Relaxed surfaces of NiMg2O3 (P-3m1)

Miller indices refer to the conventional cell with roughly a = 3.0 Å, c = 7.2 Å. A slab's termination, or an adsorbate's site, needn't be the most stable one. Unless it was free, the lattice is the bulk crystal's, which may come from another functional.

A (10-12) slab (10 Mg, 5 Ni and 15 O atoms, net moment 10 μB), relaxed in r2SCAN:
30
Lattice="2.9742 0 0 0 8.8617 0 0 0 22.7181" pbc="T T F"
O 0 2.936 7.148
Mg 1.487 1.451 7.184
Mg 1.487 4.425 7.198
O 0 5.891 7.156
Ni 1.487 7.364 7.204
O 0 8.839 7.161
Mg 0 8.816 9.246
O 1.487 1.44 9.27
Mg 0 2.925 9.269
O 1.487 4.385 9.266
Ni 0 5.864 9.256
O 1.487 7.347 9.26
Mg 1.487 1.427 11.366
O 0 2.887 11.358
Ni 1.487 4.37 11.359
O 0 5.853 11.36
Mg 1.487 7.313 11.352
O 0 8.801 11.359
Mg 0 5.815 13.449
O 1.487 7.3 13.448
O 1.487 1.393 13.458
Ni 0 2.876 13.462
O 1.487 4.355 13.452
Mg 0 8.786 13.472
Ni 1.487 1.375 15.514
Mg 1.487 4.315 15.52
Mg 1.487 7.289 15.534
O 0 2.849 15.562
O 0 5.804 15.57
O 0 8.763 15.558
